Relaxed structures from a DFT study of these cases:
- a single W adatom on bare monoclinic HfO2(-111)
- a 2-atom W cluster on bare monoclinic HfO2(-111)
- a 3-atom W cluster on bare monoclinic HfO2(-111)
- a 4-atom W cluster on bare monoclinic HfO2(-111)
- a 5-atom W cluster on bare monoclinic HfO2(-111)
- a 6-atom W cluster on bare monoclinic HfO2(-111)

They can include metastable forms and reference structures, such as a clean host or a free molecule. Learned potentials proposed many of the starting structures, and made any amorphous part.

A slab (Hf36O72W6, net moment 2 μB), relaxed in PBEsol with the first 36 atoms held:
114
Lattice="11.8704 0 0 -4.9449 11.0328 0 0 0 27.3" pbc="T T F"
O 7.924 3.174 2
O 2.319 6.852 2
O -3.286 10.529 2
O 10.59 0.416 2.448
O 4.985 4.093 2.448
O -0.62 7.771 2.448
O 4.385 0.5 2.553
O -1.22 4.177 2.553
O 5.045 7.855 2.553
O 8.164 0.628 2.949
Hf 9.442 2.306 2.904
O 2.559 4.306 2.949
Hf 3.837 5.984 2.904
O -3.046 7.983 2.949
Hf -1.768 9.662 2.904
O 1.771 1.988 3.136
O 8.036 5.665 3.136
O 2.431 9.343 3.136
Hf 3.79 2.556 3.16
Hf -1.815 6.234 3.16
Hf 4.451 9.911 3.16
Hf 6.25 0.095 3.445
Hf 0.579 0.316 3.425
Hf 0.645 3.772 3.445
Hf 6.844 3.994 3.425
Hf 6.91 7.45 3.445
Hf 1.239 7.671 3.425
O 5.826 2.098 3.943
O 0.221 5.776 3.943
O 6.486 9.454 3.943
O -0.571 2.208 4.154
O 5.695 5.886 4.154
O 0.09 9.564 4.154
O 8.513 3.06 4.492
O 2.908 6.738 4.492
O -2.697 10.416 4.492
O 3.732 2.883 5.135
O -1.875 6.58 5.117
O 4.396 10.24 5.137
O 6.638 0.178 5.494
O 1.027 3.831 5.503
O 7.293 7.544 5.497
O 0.24 0.274 5.724
O 6.491 3.929 5.738
O 0.883 7.634 5.718
Hf 5.484 2.013 6.022
Hf -0.126 5.706 6.037
Hf 6.144 9.374 6.03
O 4.208 0.425 6.191
O -1.387 4.09 6.218
O 4.886 7.786 6.216
Hf -0.285 2.241 6.28
Hf 5.989 5.921 6.29
Hf 0.375 9.597 6.277
Hf 8.53 3.528 6.484
Hf 2.929 7.209 6.491
Hf -2.677 10.899 6.49
O 9.632 1.665 6.552
O 4.044 5.352 6.575
O -1.567 9.048 6.608
Hf 8.38 0.073 6.744
Hf -2.831 7.433 6.741
Hf 2.774 3.78 6.75
O 8.032 5.51 7.024
O 2.42 9.192 7.038
O 1.748 1.844 7.105
O 1.634 5.621 7.2
O 7.214 1.884 7.293
O -3.991 9.295 7.277
O 4.528 2.854 7.64
O -1.159 6.536 7.597
O 5.201 10.276 7.657
O -0.312 2.598 8.333
O 5.978 6.29 8.302
O 0.454 10.143 8.294
O 8.798 3.532 8.588
O -2.414 10.949 8.624
O 3.311 7.359 8.652
O 2.456 3.704 8.825
O -3.217 7.36 8.836
O 3.118 10.997 8.863
Hf 1.433 1.841 9.347
Hf 7.6 1.967 9.337
Hf 7.629 5.42 9.309
Hf 2.013 5.761 9.334
O 0.73 7.532 9.274
Hf 2.117 9.115 9.299
Hf -3.622 9.383 9.322
O 0.016 5.108 9.549
Hf 4.503 3.13 9.613
Hf -1.235 6.865 9.625
Hf 5.171 10.66 9.633
O 6.513 3.711 9.689
O 0.251 0.194 9.793
Hf -1.297 3.493 9.819
O 6.318 8.883 9.79
Hf -0.593 10.778 9.843
O 5.726 1.365 9.914
Hf 5.132 7.179 9.963
O 9.485 1.632 10.24
O 4.154 5.121 10.162
O -1.807 8.985 10.206
O 3.256 1.638 10.319
O 9.49 5.282 10.295
O 3.97 9.29 10.641
O 6.692 6.312 10.771
O 0.765 9.662 10.842
O 0.398 2.954 10.883
W 1.036 7.627 11.501
W 0.853 4.942 11.665
W 3.2 5.645 11.913
W 3.279 8.072 12.189
W 1.256 6.484 13.705
W 3.536 6.579 14.171

A slab (Hf36O72W6, net moment 2 μB), relaxed in rev-vdW-DF2 with the first 36 atoms held:
114
Lattice="11.8704 0 0 -4.9449 11.0328 0 0 0 27.3" pbc="T T F"
O 7.924 3.174 2
O 2.319 6.852 2
O -3.286 10.529 2
O 10.59 0.416 2.448
O 4.985 4.093 2.448
O -0.62 7.771 2.448
O 4.385 0.5 2.553
O -1.22 4.177 2.553
O 5.045 7.855 2.553
O 8.164 0.628 2.949
Hf 9.442 2.306 2.904
O 2.559 4.306 2.949
Hf 3.837 5.984 2.904
O -3.046 7.983 2.949
Hf -1.768 9.662 2.904
O 1.771 1.988 3.136
O 8.036 5.665 3.136
O 2.431 9.343 3.136
Hf 3.79 2.556 3.16
Hf -1.815 6.234 3.16
Hf 4.451 9.911 3.16
Hf 6.25 0.095 3.445
Hf 0.579 0.316 3.425
Hf 0.645 3.772 3.445
Hf 6.844 3.994 3.425
Hf 6.91 7.45 3.445
Hf 1.239 7.671 3.425
O 5.826 2.098 3.943
O 0.221 5.776 3.943
O 6.486 9.454 3.943
O -0.571 2.208 4.154
O 5.695 5.886 4.154
O 0.09 9.564 4.154
O 8.513 3.06 4.492
O 2.908 6.738 4.492
O -2.697 10.416 4.492
O -1.877 6.583 5.131
O 3.728 2.886 5.151
O 4.391 10.24 5.151
O 6.643 0.179 5.508
O 1.033 3.834 5.518
O 7.296 7.545 5.511
O 0.237 0.272 5.743
O 0.881 7.631 5.741
O 6.486 3.926 5.759
Hf 5.484 2.017 6.044
Hf -0.125 5.709 6.059
Hf 6.145 9.377 6.051
O 4.206 0.424 6.21
O -1.387 4.089 6.239
O 4.883 7.785 6.242
Hf -0.285 2.241 6.303
Hf 5.989 5.922 6.315
Hf 0.376 9.598 6.303
Hf 8.528 3.522 6.504
Hf 2.926 7.202 6.514
Hf -2.679 10.894 6.511
O 9.629 1.661 6.568
O 4.042 5.347 6.598
O -1.567 9.041 6.63
Hf 8.377 0.065 6.772
Hf 2.77 3.769 6.783
Hf -2.833 7.423 6.769
O 1.748 1.841 7.133
O 8.033 5.507 7.051
O 2.419 9.187 7.073
O 1.627 5.616 7.249
O 7.206 1.879 7.333
O -3.998 9.289 7.315
O -1.156 6.526 7.637
O 4.53 2.844 7.687
O 5.207 10.275 7.696
O 5.976 6.283 8.342
O 0.442 10.134 8.339
O -0.323 2.576 8.375
O 8.803 3.528 8.622
O 3.307 7.354 8.7
O -2.41 10.944 8.66
O 2.448 3.695 8.877
O -3.217 7.353 8.882
O 3.117 10.992 8.906
O 0.726 7.53 9.336
Hf 1.429 1.833 9.403
Hf 7.595 1.962 9.39
Hf 7.627 5.42 9.364
Hf 2.008 5.752 9.4
Hf 2.114 9.11 9.357
Hf -3.625 9.376 9.374
O 0.011 5.096 9.606
Hf 4.498 3.128 9.673
O 6.51 3.711 9.749
Hf -1.236 6.857 9.681
Hf 5.167 10.654 9.689
O 6.313 8.869 9.831
O 0.251 0.184 9.865
Hf -1.304 3.48 9.877
Hf -0.598 10.773 9.909
O 5.723 1.359 9.975
Hf 5.12 7.172 10.019
O 4.141 5.126 10.212
O 9.472 1.629 10.318
O -1.814 8.979 10.283
O 3.247 1.628 10.397
O 9.484 5.271 10.373
O 3.966 9.283 10.703
O 6.69 6.31 10.837
O 0.394 2.933 10.947
O 0.779 9.668 10.911
W 1.038 7.619 11.604
W 0.861 4.927 11.761
W 3.218 5.625 12.015
W 3.292 8.067 12.29
W 1.265 6.471 13.82
W 3.561 6.564 14.285
